Relaxed structures from a DFT study of the intrinsic stacking fault on (111) in a random zinc-blende Ga0.75Al0.25As alloy

They can include metastable forms and reference structures, such as a clean host or a free molecule. Learned potentials proposed many of the starting structures, and made any amorphous part.

The alloy (18 Al, 72 As and 54 Ga atoms), relaxed in r2SCAN:
144
Lattice="12.0314 -6.9463 0 0 13.8927 0 0 -2.3154 19.6796" pbc="T T T"
Ga 10.028 -5.789 0.404
Ga 4.01 -2.317 0.405
Al 8.021 -2.314 0.406
Al 2.005 1.158 0.405
Ga 6.015 1.157 0.404
Al 10.027 1.161 0.406
Ga 0.002 4.632 0.405
Ga 4.009 4.63 0.405
Ga 8.024 4.631 0.407
Ga 12.029 4.633 0.406
Ga 2.003 8.101 0.406
Ga 6.013 8.102 0.4
As 10.027 -5.786 2.86
As 4.009 -2.314 2.861
As 8.021 -2.311 2.861
As 2.005 1.16 2.86
As 6.015 1.162 2.861
As 10.025 1.159 2.86
As -0.001 4.631 2.86
As 4.01 4.632 2.861
As 8.022 4.633 2.862
As 2.006 8.106 2.861
As 6.017 8.106 2.859
As 0.002 11.578 2.862
Al 8.021 -4.627 3.676
Ga 2.006 -1.152 3.68
Ga 6.013 -1.154 3.679
Ga 10.028 -1.156 3.681
Ga 0.001 2.315 3.68
Ga 4.008 2.316 3.68
Ga 8.021 2.317 3.681
Ga 12.029 2.313 3.678
Ga 2.002 5.788 3.676
Al 6.015 5.791 3.676
Ga 10.03 5.791 3.677
Al 4.013 9.261 3.678
As 8.021 -4.632 6.132
As 2.004 -1.162 6.135
As 6.013 -1.16 6.134
As 10.026 -1.161 6.135
As -0.001 2.314 6.135
As 4.01 2.314 6.135
As 8.019 2.314 6.137
As 2.008 5.786 6.132
As 6.017 5.788 6.133
As 10.027 5.787 6.134
As 0.001 9.259 6.135
As 4.012 9.258 6.134
Ga 0 0.002 6.95
Ga 0.004 6.94 6.949
Ga 6.016 -3.476 6.955
Ga 10.026 -3.476 6.953
Ga 4.006 -0.002 6.951
Al 8.018 -0.003 6.952
Ga 2.004 3.472 6.951
Ga 6.012 3.475 6.953
Al 10.027 3.472 6.951
Ga 4.013 6.943 6.956
Ga 8.022 6.949 6.955
Al 2.008 10.414 6.953
As 12.03 -6.946 9.407
As 6.014 -3.472 9.409
As 10.029 -3.472 9.408
As 4.008 0.001 9.407
As 8.021 0.003 9.407
As 2.006 3.473 9.407
As 6.017 3.472 9.409
As 10.026 3.473 9.407
As 0.001 6.948 9.407
As 4.011 6.947 9.41
As 8.023 6.946 9.409
As 2.004 10.418 9.408
Ga 10.026 -5.788 10.231
Ga 4.005 -2.316 10.231
Ga 8.021 -2.315 10.231
Ga 2.001 1.158 10.229
Al 6.014 1.157 10.234
Al 10.028 1.157 10.234
Ga 0.005 4.633 10.23
Ga 4.01 4.631 10.23
Al 8.022 4.632 10.232
Ga 2.006 8.103 10.234
Ga 6.017 8.104 10.23
Ga 0.002 11.578 10.236
As 10.024 -5.789 12.698
As 4.007 -2.314 12.698
As 8.02 -2.313 12.698
As 2.003 1.159 12.697
As 6.014 1.16 12.698
As 10.029 1.159 12.699
As 0.003 4.633 12.697
As 4.013 4.629 12.699
As 8.021 4.629 12.699
As 2.008 8.104 12.7
As 6.018 8.102 12.697
As -0.001 11.576 12.701
Al 6.013 -3.473 13.517
Al 10.027 -3.47 13.52
Ga 0 -0.001 13.523
Al 4.008 0.002 13.523
Ga 8.021 0.004 13.528
Ga 2.008 3.475 13.522
Ga 6.018 3.475 13.532
Ga 10.026 3.475 13.53
Ga 0.005 6.948 13.527
Ga 4.013 6.943 13.525
Ga 8.02 6.94 13.528
Ga 2.004 10.418 13.526
As 6.013 -3.476 15.985
As 10.024 -3.47 15.987
As 0.002 0.001 15.99
As 4.01 -0.003 15.99
As 8.02 0.002 15.993
As 2.007 3.47 15.988
As 6.017 3.47 15.997
As 10.025 3.478 15.992
As 0.004 6.947 15.993
As 4.01 6.944 15.992
As 8.018 6.947 15.994
As 2.007 10.419 15.994
Al 10.026 -5.787 16.807
Ga 4.013 -2.317 16.817
Ga 8.012 -2.315 16.812
Ga 2.01 1.156 16.811
Ga 6.012 1.154 16.815
Al 10.029 1.162 16.806
Al 0.001 4.63 16.805
Ga 4.011 4.628 16.812
Ga 8.019 4.633 16.813
Ga 2.009 8.105 16.813
Ga 6.011 8.102 16.814
Ga 0.001 11.578 16.81
As 10.026 -5.788 19.263
As 4.009 -2.317 19.269
As 8.023 -2.315 19.268
As 12.03 -2.314 19.262
As 2.005 1.157 19.266
As 6.016 1.158 19.27
As 10.028 1.157 19.263
As 4.009 4.629 19.267
As 8.021 4.631 19.268
As 2.004 8.103 19.269
As 6.016 8.102 19.268
As 0.001 11.577 19.266

The alloy (18 Al, 72 As and 54 Ga atoms), relaxed in r2SCAN:
144
Lattice="12.0314 -6.9463 0 0 13.8927 0 2.0052 1.1577 19.6795" pbc="T T T"
Al 8.022 -2.314 0.406
Ga 12.034 -2.314 0.404
Al 2.005 1.158 0.405
Ga 6.015 1.157 0.405
Al 10.027 1.161 0.405
Ga 4.009 4.63 0.405
Ga 8.024 4.631 0.407
Ga 12.029 4.633 0.406
Ga 2.004 8.101 0.406
Ga 6.014 8.102 0.4
Ga 10.028 8.104 0.405
Ga 4.01 11.575 0.404
As 8.019 -2.314 2.861
As 12.029 -2.318 2.86
As 2.003 1.158 2.86
As 6.013 1.159 2.862
As 10.023 1.156 2.86
As 4.008 4.629 2.861
As 8.02 4.63 2.862
As 12.032 4.629 2.862
As 2.004 8.103 2.861
As 6.015 8.103 2.859
As 10.025 8.104 2.861
As 4.007 11.576 2.861
Ga 12.031 -4.633 3.68
Ga 6.011 -1.156 3.679
Ga 10.027 -1.158 3.681
Ga 4.007 2.314 3.68
Ga 8.02 2.315 3.68
Ga 12.028 2.311 3.678
Ga 2 5.785 3.675
Al 6.014 5.788 3.676
Ga 10.029 5.789 3.677
Al 4.012 9.259 3.677
Al 8.019 9.264 3.677
Ga 2.004 12.738 3.679
As 12.032 -4.629 6.135
As 6.015 -1.157 6.135
As 10.027 -1.158 6.135
As 4.012 2.318 6.135
As 8.021 2.317 6.137
As 12.034 2.316 6.134
As 2.01 5.788 6.132
As 6.019 5.791 6.133
As 10.029 5.79 6.134
As 4.014 9.261 6.134
As 8.023 9.263 6.133
As 2.005 12.733 6.135
Ga 4.007 0 6.95
Ga 12.036 -0.005 6.95
Ga 10.028 -3.473 6.953
Al 8.019 0 6.953
Ga 2.006 3.474 6.952
Ga 6.014 3.477 6.954
Al 10.028 3.474 6.951
Ga 4.014 6.945 6.955
Ga 8.023 6.951 6.956
Ga 12.033 6.95 6.95
Al 2.009 10.416 6.952
Ga 6.017 10.419 6.955
As 10.028 -3.473 9.407
As 4.008 -0.001 9.407
As 8.02 0.001 9.407
As 12.032 -0.001 9.407
As 2.004 3.471 9.407
As 6.017 3.472 9.41
As 10.025 3.472 9.407
As 4.011 6.947 9.409
As 8.022 6.946 9.409
As 12.03 6.946 9.407
As 2.004 10.418 9.408
As 6.013 10.421 9.409
Ga 8.02 -2.321 10.232
Ga 12.034 -2.318 10.231
Ga 2.003 1.155 10.23
Al 6.011 1.154 10.233
Al 10.027 1.157 10.235
Ga 4.007 4.632 10.23
Al 8.023 4.633 10.234
Ga 12.032 4.631 10.235
Ga 2.007 8.103 10.233
Ga 6.017 8.106 10.23
Ga 10.026 8.107 10.23
Ga 4.006 11.577 10.233
As 8.022 -2.317 12.699
As 12.03 -2.316 12.698
As 2.005 1.156 12.698
As 6.011 1.157 12.697
As 10.026 1.159 12.698
As 4.01 4.632 12.697
As 8.02 4.633 12.698
As 12.033 4.632 12.701
As 2.007 8.104 12.698
As 6.018 8.103 12.698
As 10.026 8.102 12.698
As 4.013 11.579 12.699
Ga 10.025 -3.479 13.524
Ga 4.006 -0.002 13.53
Al 8.018 0.001 13.52
Al 12.031 0.003 13.524
Ga 2.005 3.472 13.523
Al 6.015 3.473 13.524
Ga 10.026 3.478 13.529
Ga 4.014 6.947 13.522
Ga 8.023 6.948 13.529
Ga 12.031 6.95 13.525
Ga 2.011 10.421 13.523
Ga 6.017 10.417 13.524
As 10.024 -3.473 15.992
As 4.012 0.001 15.996
As 8.018 -0.003 15.988
As 12.03 0.003 15.989
As 2.008 3.475 15.99
As 6.016 3.471 15.991
As 10.026 3.475 15.994
As 4.013 6.944 15.989
As 8.023 6.945 15.995
As 12.03 6.951 15.989
As 2.009 10.421 15.99
As 6.016 10.418 15.991
Ga 8.017 -2.317 16.814
Al 12.031 -2.314 16.807
Ga 2.005 1.16 16.81
Ga 6.019 1.157 16.817
Ga 10.018 1.159 16.812
Ga 4.015 4.63 16.811
Ga 8.018 4.629 16.815
Al 12.035 4.637 16.805
Al 2.008 8.104 16.805
Ga 6.017 8.102 16.811
Ga 10.025 8.107 16.812
Ga 4.014 11.578 16.813
As 8.022 -2.317 19.268
As 12.032 -2.314 19.263
As 2.007 1.158 19.266
As 6.015 1.157 19.27
As 10.028 1.159 19.268
As 4.011 4.631 19.266
As 8.022 4.632 19.27
As 12.034 4.632 19.262
As 2.005 8.106 19.262
As 6.015 8.103 19.267
As 10.027 8.105 19.268
As 4.009 11.577 19.268

The alloy (18 Al, 72 As and 54 Ga atoms), relaxed in r2SCAN:
144
Lattice="12.0314 -6.9463 0 0 13.8927 0 -2.0052 1.1577 19.6795" pbc="T T T"
Ga 10.028 -5.789 0.404
Al 8.021 -2.313 0.406
Al 2.004 1.158 0.405
Ga 6.015 1.157 0.404
Al 10.027 1.161 0.406
Ga 0.002 4.632 0.404
Ga 4.008 4.63 0.405
Ga 8.024 4.631 0.407
Ga 2.004 8.101 0.406
Ga 6.013 8.102 0.401
Ga -0.003 11.579 0.406
Ga 4.01 11.576 0.404
As 10.028 -5.789 2.86
As 8.022 -2.315 2.861
As 2.007 1.157 2.86
As 6.017 1.159 2.861
As 10.026 1.156 2.86
As 0.001 4.628 2.86
As 4.012 4.629 2.861
As 8.023 4.63 2.862
As 2.008 8.103 2.861
As 6.019 8.103 2.86
As 0.004 11.575 2.862
As 4.011 11.575 2.861
Al 8.022 -4.629 3.677
Ga 2.007 -1.154 3.68
Ga 6.014 -1.156 3.678
Ga 10.03 -1.158 3.682
Ga 0.002 2.313 3.68
Ga 4.009 2.314 3.68
Ga 8.023 2.315 3.68
Ga 2.003 5.785 3.675
Al 6.017 5.788 3.676
Ga 10.031 5.789 3.677
Ga -0.001 9.257 3.678
Al 4.014 9.259 3.678
As 8.019 -4.629 6.133
As 6.012 -1.157 6.134
As 10.024 -1.158 6.135
As -0.002 2.318 6.135
As 4.008 2.317 6.135
As 8.018 2.317 6.137
As 2.007 5.788 6.132
As 6.015 5.791 6.134
As 10.025 5.79 6.134
As -0.001 9.262 6.135
As 4.01 9.261 6.135
As 2.002 12.733 6.135
Ga -0.001 0.004 6.949
Ga 0.002 6.942 6.949
Ga 6.015 -3.474 6.954
Ga 10.025 -3.474 6.953
Ga 4.005 0 6.95
Al 8.016 0 6.952
Ga 2.003 3.474 6.952
Ga 6.01 3.477 6.953
Al 10.025 3.474 6.951
Ga 4.011 6.945 6.956
Ga 8.021 6.951 6.956
Al 2.006 10.416 6.953
As 6.015 -3.472 9.409
As 10.028 -3.473 9.408
As 4.009 -0.002 9.407
As 8.022 0.001 9.407
As 2.006 3.473 9.407
As 6.018 3.472 9.409
As 10.026 3.472 9.407
As 0.002 6.947 9.407
As 4.012 6.947 9.409
As 8.023 6.946 9.41
As 2.004 10.417 9.408
As -0.001 13.892 9.406
Ga 10.027 -5.786 10.231
Ga 8.021 -2.32 10.233
Ga 2.002 1.155 10.228
Al 6.014 1.156 10.233
Al 10.029 1.157 10.234
Ga 0.001 4.632 10.229
Ga 4.012 4.632 10.23
Al 8.023 4.632 10.233
Ga 2.007 8.102 10.234
Ga 6.018 8.106 10.23
Ga 0.002 11.578 10.235
Ga 4.007 11.573 10.233
As 10.026 -5.79 12.698
As 4.012 -2.317 12.699
As 8.019 -2.315 12.699
As 2.002 1.156 12.696
As 6.014 1.16 12.698
As 10.03 1.159 12.698
As -0.001 4.633 12.696
As 4.009 4.632 12.698
As 8.023 4.632 12.699
As 2.008 8.101 12.7
As 6.017 8.102 12.698
As 0.002 11.578 12.701
Ga 10.026 -3.475 13.522
Al 4.008 0 13.52
Al 8.021 0.005 13.524
Al 2.002 3.472 13.519
Ga 6.015 3.479 13.529
Ga 10.03 3.476 13.529
Ga 0.003 6.947 13.526
Ga 4.014 6.947 13.526
Ga 8.022 6.949 13.527
Ga 2.007 10.416 13.524
Ga 6.015 10.413 13.524
Ga -0.002 13.892 13.527
As 10.028 -3.471 15.99
As 0.001 0.001 15.994
As 4.006 -0.003 15.987
As 8.018 0.003 15.989
As 2.006 3.47 15.988
As 6.014 3.475 15.994
As 10.029 3.475 15.994
As 0.002 6.944 15.991
As 4.012 6.944 15.993
As 8.019 6.952 15.991
As 2.005 10.417 15.992
As 6.012 10.42 15.992
Ga 10.026 -5.786 16.81
Al 8.02 -2.314 16.807
Ga 2.007 1.157 16.817
Ga 6.006 1.159 16.812
Al 10.027 1.157 16.806
Ga 0.005 4.629 16.811
Ga 4.006 4.629 16.815
Al 8.023 4.637 16.806
Ga 2.007 8.101 16.812
Ga 6.013 8.107 16.812
Ga 0.003 11.579 16.813
Ga 4.005 11.575 16.814
As 10.027 -5.788 19.266
As 4.011 -2.317 19.268
As 8.02 -2.315 19.263
As 2.003 1.158 19.27
As 6.017 1.159 19.268
As 10.024 1.16 19.262
As 0 4.63 19.266
As 4.011 4.632 19.269
As 8.022 4.632 19.263
As 2.005 8.103 19.267
As 6.015 8.105 19.268
As -0.002 11.577 19.269

The alloy (18 Al, 72 As and 54 Ga atoms), relaxed in r2SCAN:
144
Lattice="12.0314 -6.9463 0 0 13.8927 0 2.0052 1.1577 19.6797" pbc="T T T"
Al 8.023 -2.314 0.404
Ga 12.036 -2.314 0.411
Al 2.005 1.158 0.403
Ga 6.016 1.158 0.408
Al 10.027 1.161 0.403
Ga 4.009 4.633 0.41
Ga 8.023 4.632 0.411
Ga 12.028 4.632 0.411
Ga 2.004 8.101 0.41
Ga 6.014 8.102 0.406
Ga 10.028 8.101 0.409
Ga 4.01 11.576 0.41
As 8.022 -2.313 2.861
As 12.031 -2.317 2.865
As 2.005 1.158 2.86
As 6.016 1.16 2.865
As 10.025 1.156 2.86
As 4.011 4.63 2.866
As 8.022 4.631 2.866
As 12.034 4.63 2.866
As 2.006 8.104 2.865
As 6.018 8.104 2.864
As 10.027 8.105 2.864
As 4.009 11.578 2.865
Ga 12.034 -4.634 3.683
Ga 6.014 -1.155 3.681
Ga 10.028 -1.157 3.684
Ga 4.007 2.314 3.683
Ga 8.022 2.315 3.682
Ga 12.028 2.311 3.68
Ga 2.002 5.786 3.68
Al 6.016 5.789 3.68
Ga 10.03 5.789 3.68
Al 4.013 9.26 3.68
Al 8.021 9.266 3.68
Ga 2.005 12.74 3.683
As 12.03 -4.631 6.138
As 6.012 -1.159 6.137
As 10.024 -1.16 6.138
As 4.008 2.315 6.138
As 8.017 2.315 6.139
As 12.03 2.314 6.136
As 2.006 5.786 6.136
As 6.015 5.79 6.137
As 10.025 5.789 6.137
As 4.01 9.26 6.137
As 8.019 9.262 6.136
As 2.002 12.732 6.138
Ga 10.026 -3.475 6.956
Ga 4.005 -0.001 6.955
Al 8.017 -0.002 6.955
Ga 12.033 -0.006 6.952
Ga 2.004 3.473 6.955
Ga 6.011 3.476 6.955
Al 10.025 3.473 6.952
Ga 4.011 6.944 6.959
Ga 12.03 6.949 6.952
Ga 8.021 6.95 6.959
Al 2.005 10.415 6.954
Ga 6.014 10.417 6.958
As 10.031 -3.471 9.411
As 4.011 0 9.412
As 8.023 0.002 9.41
As 12.034 0 9.411
As 2.008 3.473 9.41
As 6.018 3.474 9.412
As 10.028 3.475 9.408
As 4.013 6.949 9.412
As 8.024 6.948 9.413
As 12.031 6.948 9.409
As 2.005 10.419 9.409
As 6.015 10.422 9.412
Ga 8.023 -2.319 10.229
Ga 12.038 -2.316 10.228
Ga 2.002 1.156 10.227
Al 6.017 1.157 10.23
Al 10.029 1.16 10.23
Ga 4.011 4.635 10.227
Al 8.023 4.633 10.228
Ga 12.034 4.633 10.232
Ga 2.007 8.104 10.23
Ga 6.018 8.108 10.228
Ga 10.027 8.108 10.228
Ga 4.005 11.576 10.23
As 8.021 -2.316 12.686
As 12.031 -2.317 12.684
As 2.007 1.157 12.684
As 6.014 1.158 12.685
As 10.026 1.155 12.684
As 4.012 4.63 12.684
As 8.018 4.632 12.684
As 12.028 4.632 12.686
As 2.005 8.104 12.684
As 6.016 8.104 12.684
As 10.024 8.103 12.684
As 4.011 11.58 12.685
Ga 12.031 -4.636 13.505
Al 6.017 -1.158 13.509
Al 10.026 -1.159 13.511
Al 4.012 2.316 13.511
Ga 8.023 2.319 13.513
Ga 12.029 2.316 13.507
Ga 2.009 5.787 13.504
Ga 6.014 5.791 13.51
Ga 10.022 5.789 13.51
Ga 4.01 9.263 13.506
Ga 8.02 9.26 13.508
Ga 2.003 12.734 13.506
As 12.031 -4.635 15.974
As 6.018 -1.157 15.976
As 10.025 -1.161 15.975
As 4.011 2.316 15.976
As 8.018 2.318 15.978
As 12.032 2.315 15.973
As 2.007 5.786 15.972
As 6.014 5.79 15.977
As 10.024 5.789 15.976
As 4.012 9.266 15.974
As 8.022 9.263 15.977
As 2.007 12.733 15.974
Ga 8.017 -2.316 16.808
Al 12.034 -2.319 16.799
Ga 2.006 1.154 16.801
Ga 6.017 1.157 16.807
Ga 10.021 1.158 16.8
Ga 4.012 4.632 16.804
Ga 8.018 4.634 16.803
Al 12.03 4.632 16.797
Al 2.009 8.101 16.794
Ga 6.017 8.107 16.801
Ga 10.025 8.102 16.801
Ga 4.015 11.58 16.804
As 8.021 -2.317 19.272
As 12.035 -2.317 19.266
As 2.005 1.156 19.268
As 6.017 1.157 19.271
As 10.027 1.159 19.266
As 4.012 4.632 19.269
As 8.021 4.633 19.27
As 12.031 4.632 19.264
As 2.005 8.104 19.262
As 6.015 8.104 19.268
As 10.025 8.104 19.269
As 4.008 11.577 19.271

The alloy (18 Al, 72 As and 54 Ga atoms), relaxed in r2SCAN:
144
Lattice="12.0314 -6.9463 0 0 13.8927 0 -2.0052 1.1577 19.6794" pbc="T T T"
Al 8.021 -2.314 0.405
Al 2.004 1.157 0.404
Ga 6.015 1.158 0.408
Al 10.027 1.161 0.404
Ga 0.004 4.632 0.411
Ga 4.008 4.633 0.411
Ga 8.023 4.633 0.412
Ga 2.003 8.102 0.41
Ga 6.013 8.103 0.405
Ga 10.028 8.101 0.41
Ga -0.004 11.578 0.41
Ga 4.009 11.576 0.41
As 10.026 -5.788 2.865
As 4.008 -2.315 2.865
As 8.02 -2.313 2.861
As 2.005 1.158 2.86
As 6.015 1.16 2.865
As 10.024 1.157 2.86
As -0.001 4.629 2.865
As 4.01 4.631 2.866
As 8.021 4.632 2.866
As 2.005 8.104 2.865
As 6.016 8.105 2.863
As 0.002 11.576 2.866
Al 8.021 -4.627 3.679
Ga 2.005 -1.153 3.683
Ga 6.013 -1.155 3.682
Ga 10.028 -1.157 3.683
Ga 0.002 2.313 3.683
Ga 4.007 2.314 3.683
Ga 8.022 2.315 3.682
Ga 2.001 5.787 3.68
Al 6.015 5.79 3.68
Ga 10.03 5.789 3.68
Ga -0.004 9.257 3.68
Al 4.012 9.26 3.681
As 8.023 -4.63 6.136
As 6.015 -1.159 6.138
As 10.027 -1.16 6.138
As 0.002 2.316 6.138
As 4.012 2.315 6.138
As 8.021 2.315 6.139
As 2.01 5.787 6.137
As 6.018 5.79 6.137
As 10.028 5.789 6.137
As 0.002 9.26 6.137
As 4.013 9.26 6.137
As 2.005 12.732 6.138
Ga 6.017 -3.475 6.958
Ga 10.028 -3.475 6.956
Ga 0.001 0.003 6.953
Ga 4.007 -0.001 6.954
Al 8.02 -0.002 6.954
Ga 2.006 3.472 6.955
Ga 6.013 3.476 6.955
Al 10.028 3.473 6.952
Ga 0.004 6.941 6.953
Ga 4.013 6.944 6.959
Ga 8.023 6.95 6.958
Al 2.008 10.415 6.955
As 6.011 -3.47 9.412
As 10.027 -3.471 9.411
As -0.003 0.001 9.409
As 4.007 0 9.412
As 8.02 0.002 9.41
As 2.005 3.472 9.41
As 6.015 3.474 9.412
As 10.024 3.475 9.408
As -0.001 6.947 9.411
As 4.009 6.949 9.413
As 8.02 6.949 9.413
As 2.002 10.418 9.41
Ga 10.025 -5.785 10.228
Ga 8.02 -2.319 10.229
Ga 2 1.155 10.228
Al 6.014 1.157 10.229
Al 10.026 1.16 10.23
Ga 0.004 4.631 10.227
Ga 4.008 4.634 10.228
Al 8.021 4.634 10.227
Ga 2.004 8.103 10.231
Ga 6.016 8.108 10.227
Ga 0 11.579 10.231
Ga 4.003 11.576 10.231
As 10.027 -5.789 12.684
As 4.011 -2.314 12.686
As 8.022 -2.316 12.685
As 2.008 1.157 12.684
As 6.015 1.157 12.684
As 10.029 1.155 12.684
As 0.003 4.63 12.683
As 4.011 4.63 12.684
As 8.02 4.634 12.683
As 2.006 8.102 12.686
As 6.016 8.105 12.684
As -0.001 11.577 12.685
Al 6.016 -1.157 13.51
Al 10.03 -1.161 13.51
Ga 0.002 2.313 13.506
Al 4.012 2.316 13.511
Ga 8.023 2.318 13.51
Ga 2.008 5.787 13.507
Ga 6.013 5.792 13.509
Ga 10.027 5.79 13.51
Ga 0.003 9.264 13.51
Ga 4.009 9.262 13.507
Ga 8.022 9.258 13.507
Ga 2.002 12.733 13.506
As 2.006 -1.156 15.975
As 6.016 -1.16 15.975
As 10.029 -1.163 15.973
As 0.002 2.314 15.974
As 4.008 2.32 15.976
As 8.021 2.314 15.975
As 2.006 5.79 15.975
As 6.012 5.79 15.975
As 10.029 5.786 15.974
As 0.001 9.264 15.976
As 4.011 9.264 15.975
As 8.02 9.259 15.975
Ga 4.007 -2.315 16.804
Al 8.024 -2.318 16.802
Ga 2.008 1.157 16.804
Ga 6.01 1.159 16.803
Al 10.03 1.152 16.796
Ga 0.005 4.629 16.803
Ga 4.008 4.634 16.807
Al 8.019 4.633 16.796
Ga 2.008 8.106 16.801
Ga 6.014 8.103 16.801
Ga 10.027 8.1 16.798
Ga 0.005 11.58 16.803
As 8.023 -2.317 19.268
As 2.005 1.156 19.269
As 6.016 1.159 19.269
As 10.025 1.158 19.263
As 0.002 4.631 19.268
As 4.01 4.634 19.273
As 8.02 4.633 19.263
As 2.004 8.104 19.268
As 6.014 8.105 19.268
As 10.026 8.102 19.266
As -0.002 11.577 19.27
As 4.009 11.576 19.27

The alloy (18 Al, 72 As and 54 Ga atoms), relaxed in r2SCAN:
144
Lattice="12.0314 -6.9463 0 0 13.8927 0 0 -2.3154 19.6795" pbc="T T T"
Ga 10.028 -5.792 0.408
Ga 4.01 -2.317 0.409
Al 8.022 -2.316 0.405
Al 2.005 1.157 0.404
Ga 6.015 1.157 0.409
Al 10.027 1.16 0.404
Ga 0.004 4.631 0.411
Ga 4.008 4.632 0.41
Ga 8.024 4.632 0.412
Ga 12.028 4.631 0.411
Ga 2.003 8.102 0.411
Ga 6.014 8.103 0.405
As 10.027 -5.788 2.864
As 4.009 -2.316 2.865
As 8.021 -2.314 2.861
As 2.005 1.158 2.86
As 6.015 1.159 2.865
As 10.024 1.156 2.86
As -0.001 4.628 2.865
As 4.01 4.63 2.866
As 8.021 4.631 2.866
As 2.005 8.104 2.865
As 6.017 8.104 2.863
As 0.002 11.575 2.866
Al 8.021 -4.628 3.68
Ga 2.005 -1.153 3.683
Ga 6.013 -1.156 3.682
Ga 10.028 -1.157 3.684
Ga 0.002 2.313 3.683
Ga 4.007 2.314 3.684
Ga 8.022 2.315 3.682
Ga 12.028 2.311 3.681
Ga 2.001 5.786 3.68
Al 6.015 5.79 3.68
Ga 10.03 5.79 3.679
Al 4.013 9.26 3.681
As 8.021 -4.628 6.136
As 2.004 -1.158 6.138
As 6.014 -1.156 6.138
As 10.025 -1.157 6.138
As 0 2.319 6.138
As 4.01 2.318 6.138
As 8.019 2.318 6.139
As 2.008 5.789 6.137
As 6.016 5.793 6.136
As 10.027 5.792 6.136
As 0.001 9.263 6.137
As 4.012 9.263 6.137
Ga 6.016 -3.473 6.958
Ga 10.027 -3.473 6.956
Ga 0 0.005 6.952
Ga 4.006 0.001 6.955
Al 8.018 0 6.955
Ga 2.005 3.474 6.955
Ga 6.012 3.478 6.956
Al 10.026 3.475 6.952
Ga 0.003 6.943 6.953
Ga 4.012 6.947 6.959
Ga 8.022 6.952 6.958
Al 2.007 10.417 6.955
As 12.029 -6.948 9.409
As 6.013 -3.473 9.413
As 10.029 -3.474 9.411
As 4.009 -0.003 9.412
As 8.021 -0.001 9.41
As 2.006 3.469 9.411
As 6.016 3.471 9.412
As 10.026 3.471 9.408
As 0.001 6.944 9.411
As 4.011 6.946 9.413
As 8.022 6.946 9.413
As 2.004 10.416 9.41
Ga 10.026 -5.787 10.228
Ga 4.004 -2.319 10.231
Ga 8.021 -2.321 10.228
Ga 2.001 1.153 10.227
Al 6.015 1.155 10.23
Al 10.027 1.158 10.23
Ga 0.005 4.629 10.228
Ga 4.009 4.632 10.228
Al 8.022 4.631 10.228
Ga 2.006 8.101 10.23
Ga 6.017 8.105 10.228
Ga 0.001 11.577 10.231
As 10.025 -5.79 12.684
As 4.01 -2.313 12.686
As 8.021 -2.315 12.685
As 2.008 1.157 12.683
As 6.014 1.158 12.685
As 10.028 1.157 12.684
As 0.003 4.632 12.683
As 4.012 4.631 12.685
As 8.018 4.634 12.684
As 12.029 4.632 12.685
As 2.005 8.104 12.685
As 6.015 8.106 12.684
Ga 8.019 -4.631 13.507
Ga 2.001 -1.159 13.507
Al 6.017 -1.157 13.509
Al 10.027 -1.159 13.51
Ga 0.002 2.312 13.502
Al 4.012 2.317 13.511
Ga 8.022 2.321 13.512
Ga 2.01 5.79 13.507
Ga 6.015 5.792 13.511
Ga 10.024 5.787 13.51
Ga 0.002 9.264 13.509
Ga 4.008 9.263 13.506
As 8.021 -4.632 15.974
As 2.006 -1.157 15.975
As 6.014 -1.155 15.975
As 10.026 -1.161 15.973
As 0.002 2.313 15.971
As 4.01 2.318 15.977
As 8.018 2.315 15.978
As 2.007 5.791 15.975
As 6.015 5.791 15.977
As 10.025 5.785 15.975
As 0.002 9.259 15.974
As 4.011 9.265 15.974
Al 10.031 -5.792 16.797
Ga 4.013 -2.315 16.804
Ga 8.014 -2.316 16.804
Ga 2.008 1.159 16.803
Ga 6.013 1.16 16.809
Al 10.026 1.157 16.797
Al 0.003 4.627 16.796
Ga 4.011 4.634 16.805
Ga 8.018 4.63 16.801
Ga 2.011 8.107 16.802
Ga 6.012 8.106 16.801
Ga 0.001 11.573 16.799
As 10.029 -5.79 19.264
As 4.011 -2.317 19.269
As 8.021 -2.315 19.269
As 2.006 1.157 19.268
As 6.016 1.159 19.274
As 10.026 1.159 19.264
As 0 4.63 19.263
As 4.01 4.631 19.271
As 8.02 4.631 19.268
As 2.004 8.104 19.269
As 6.015 8.103 19.268
As 0 11.575 19.266
